Relaxed crystal structures

LuFe2Co (R-3m), relaxed in r2SCAN:
{"group": "R-3m", "cell": {"a": 5.066, "c": 23.897}, "sites": [["Lu", "3a", 0, 0, 0], ["Lu", "6c", 0, 0, 0.1423], ["Fe", "18h", 0.1667, 0.8333, 0.2514], ["Co", "3b", 0, 0, 0.5], ["Co", "6c", 0, 0, 0.3326]]}
